Relaxed structures: monolayer PtTe2 on Au(110)

The learned potential PET-MAD placed the sheet on the contact. DFT then relaxed the sheet and the contact's outer planes.

The sheet on a slab of the contact (Au42Pt6Te12), relaxed in r2SCAN+rVV10:
60
Lattice="3.9586 0 0 0 20.5694 0 0 0 26.8971" pbc="T T F"
Au 1.979 1.469 7.134
Au 1.979 4.408 7.134
Au 1.979 7.346 7.134
Au 1.979 10.285 7.134
Au 1.979 13.223 7.134
Au 1.979 16.162 7.134
Au 1.979 19.1 7.134
Au 0 0 8.464
Au 0 2.938 8.464
Au 0 5.877 8.464
Au 0 8.816 8.464
Au 0 11.754 8.464
Au 0 14.693 8.464
Au 0 17.631 8.464
Au 1.979 1.469 10.021
Au 1.979 4.408 10.021
Au 1.979 7.346 10.021
Au 1.979 10.285 10.021
Au 1.979 13.223 10.021
Au 1.979 16.162 10.021
Au 1.979 19.1 10.021
Au 0 0 11.464
Au 0 2.938 11.464
Au 0 5.877 11.464
Au 0 8.816 11.464
Au 0 11.754 11.464
Au 0 14.693 11.464
Au 0 17.631 11.464
Au 1.981 1.513 12.996
Au 1.974 4.442 12.983
Au 1.986 7.329 12.971
Au 1.981 10.252 12.976
Au 1.978 13.195 12.999
Au 1.977 16.157 13.007
Au 1.979 19.119 13.008
Au 3.95 0.033 14.354
Au 0.02 2.99 14.365
Au 3.933 5.91 14.399
Au 0.025 8.81 14.351
Au 3.951 11.706 14.351
Au 0.001 14.653 14.354
Au 0.002 17.624 14.367
Te 2.968 4.035 16.733
Te 0.914 7.523 16.69
Te 2.95 11.012 16.807
Te 0.903 0.614 16.854
Te 0.911 14.425 16.9
Te 2.976 17.803 16.904
Pt 0.935 5.215 18.144
Pt 2.94 8.657 18.132
Pt 2.926 1.798 18.237
Pt 0.935 12.11 18.246
Pt 2.928 15.54 18.315
Pt 0.952 18.955 18.31
Te 2.906 6.377 19.534
Te 0.954 2.973 19.612
Te 0.971 9.773 19.575
Te 2.906 13.225 19.694
Te 0.955 16.676 19.745
Te 2.924 20.112 19.714

The sheet on a slab of the contact (Au49Pt6Te12), relaxed in r2SCAN+rVV10:
67
Lattice="3.9586 0 0 0 20.5694 0 0 0 28.3987" pbc="T T F"
Au 0 0 7.107
Au 0 2.938 7.107
Au 0 5.877 7.107
Au 0 8.816 7.107
Au 0 11.754 7.107
Au 0 14.693 7.107
Au 0 17.631 7.107
Au 1.979 1.469 8.432
Au 1.979 4.408 8.432
Au 1.979 7.346 8.432
Au 1.979 10.285 8.432
Au 1.979 13.223 8.432
Au 1.979 16.162 8.432
Au 1.979 19.1 8.432
Au 0 0 10.013
Au 0 2.938 10.013
Au 0 5.877 10.013
Au 0 8.816 10.013
Au 0 11.754 10.013
Au 0 14.693 10.013
Au 0 17.631 10.013
Au 1.979 1.469 11.462
Au 1.979 4.408 11.462
Au 1.979 7.346 11.462
Au 1.979 10.285 11.462
Au 1.979 13.223 11.462
Au 1.979 16.162 11.462
Au 1.979 19.1 11.462
Au 0 0 12.966
Au 0 2.938 12.966
Au 0 5.877 12.966
Au 0 8.816 12.966
Au 0 11.754 12.966
Au 0 14.693 12.966
Au 0 17.631 12.966
Au 1.978 1.506 14.478
Au 1.978 4.434 14.461
Au 1.986 7.328 14.452
Au 1.98 10.253 14.461
Au 1.98 13.2 14.482
Au 1.976 16.164 14.492
Au 1.98 19.121 14.494
Au 3.939 0.042 15.875
Au 0.026 2.986 15.879
Au 3.936 5.894 15.901
Au 0.016 8.8 15.863
Au 0.003 11.707 15.868
Au 3.951 14.659 15.871
Au 0.009 17.634 15.885
Te 0.92 7.529 18.215
Te 2.956 4.019 18.264
Te 2.94 11.021 18.329
Te 0.909 0.599 18.388
Te 0.915 14.426 18.424
Te 2.969 17.795 18.433
Pt 2.938 8.665 19.648
Pt 0.93 5.214 19.656
Pt 2.929 1.786 19.767
Pt 0.93 12.114 19.769
Pt 2.929 15.536 19.843
Pt 0.949 18.943 19.842
Te 2.901 6.38 21.045
Te 0.957 2.972 21.135
Te 0.968 9.78 21.096
Te 2.904 13.223 21.224
Te 2.922 20.099 21.246
Te 0.954 16.664 21.278
